Relaxed crystal structures

UO3 (Cmmm), relaxed in r2SCAN:
{"group": "Cmmm", "cell": {"a": 12.415, "b": 6.054, "c": 4.142}, "sites": [["U", "4g", 0.1359, 0, 0], ["O", "4i", 0, 0.2018, 0], ["O", "4e", 0.25, 0.25, 0], ["O", "4h", 0.1377, 0, 0.5]]}

UO3 (P6322), relaxed in r2SCAN:
{"group": "P6_322", "cell": {"a": 5.2, "c": 5.021}, "sites": [["U", "2c", "1/3", "2/3", 0.25], ["O", "6g", 0.3638, 0, 0]]}

UO3 (C2221), no spin, relaxed in r2SCAN:
{"group": "C222_1", "cell": {"a": 5.256, "b": 9.002, "c": 5.099}, "sites": [["U", "4b", 0, 0.1644, 0.25], ["O", "4a", 0.1462, 0, 0], ["O", "8c", 0.206, 0.323, 0.9722]]}

UO3 (Pmmm), relaxed in r2SCAN:
{"group": "Pmmm", "cell": {"a": 15.004, "b": 5.899, "c": 4.141}, "sites": [["U", "2i", 0.1124, 0, 0], ["U", "2k", 0.3061, 0.5, 0], ["U", "1b", 0.5, 0, 0], ["O", "2m", 0, 0.2071, 0], ["O", "4y", 0.208, 0.2534, 0], ["O", "4y", 0.4028, 0.2494, 0], ["O", "2j", 0.1139, 0, 0.5], ["O", "2l", 0.3064, 0.5, 0.5], ["O", "1d", 0.5, 0, 0.5]]}

UO3 (P2/m), relaxed in r2SCAN:
{"group": "P2/m", "cell": {"a": 15.236, "b": 4.156, "c": 5.86, "beta": 88.59}, "sites": [["U", "2m", 0.1115, 0, 0.0256], ["U", "2m", 0.3054, 0, 0.5125], ["U", "1d", 0.5, 0, 0], ["O", "2m", 0.0238, 0, 0.7943], ["O", "2m", 0.1895, 0, 0.2785], ["O", "2m", 0.2253, 0, 0.771], ["O", "2m", 0.3854, 0, 0.2541], ["O", "2m", 0.4197, 0, 0.7526], ["O", "2n", 0.1124, 0.5, 0.0266], ["O", "2n", 0.3056, 0.5, 0.5126], ["O", "1e", 0.5, 0.5, 0]]}

UO3 (Pnma), no spin, relaxed in r2SCAN:
{"group": "Pbnm", "cell": {"a": 5.928, "b": 5.897, "c": 8.302}, "sites": [["U", "4b", 0.5, 0, 0], ["O", "4c", 0.0164, 0.5023, 0.25], ["O", "8d", 0.7787, 0.2627, 0.0084]]}

UO3 (P2/m), relaxed in r2SCAN:
{"group": "P2/m", "cell": {"a": 8.183, "b": 4.157, "c": 11.134, "beta": 90.6}, "sites": [["U", "1a", 0, 0, 0], ["U", "2m", 0.2533, 0, 0.3155], ["U", "2m", 0.7547, 0, 0.3162], ["O", "2m", 0.1951, 0, 0.1481], ["O", "2m", 0.8339, 0, 0.1203], ["O", "2m", 0.9828, 0, 0.3577], ["O", "2m", 0.5261, 0, 0.2775], ["O", "2m", 0.3017, 0, 0.4845], ["O", "1b", 0, 0.5, 0], ["O", "2n", 0.2523, 0.5, 0.3155], ["O", "2n", 0.7553, 0.5, 0.3157]]}

UO3 (Pnma), relaxed in r2SCAN:
{"group": "Pnma", "cell": {"a": 5.508, "b": 4.18, "c": 9.704}, "sites": [["U", "4c", 0.2326, 0.25, 0.083], ["O", "4c", 0.8964, 0.25, 0.9513], ["O", "4c", 1.0402, 0.25, 0.2387], ["O", "4c", 0.4166, 0.25, 0.9252]]}

UO3 (Pnma), no spin, relaxed in r2SCAN:
{"group": "Pnma", "cell": {"a": 5.508, "b": 4.179, "c": 9.706}, "sites": [["U", "4c", 0.2326, 0.25, 0.0829], ["O", "4c", 0.0403, 0.25, 0.2387], ["O", "4c", 0.3964, 0.25, 0.5487], ["O", "4c", 0.4166, 0.25, 0.9252]]}

UO3 (C2/m), relaxed in r2SCAN:
{"group": "C2/m", "cell": {"a": 28.088, "b": 4.167, "c": 5.763, "beta": 100.81}, "sites": [["U", "2a", 0, 0, 0], ["U", "4i", 0.1095, 0, 0.6006], ["U", "4i", 0.2206, 0, 0.1961], ["O", "4i", 0.2671, 0, 0.9086], ["O", "4i", 0.2747, 0, 0.4266], ["O", "4i", 0.1665, 0, 0.9508], ["O", "4i", 0.1587, 0, 0.416], ["O", "4i", 0.0593, 0, 0.7827], ["O", "4i", 0.0498, 0, 0.2763], ["O", "4i", 0.6095, 0, 0.6027], ["O", "2b", 0, 0.5, 0]]}
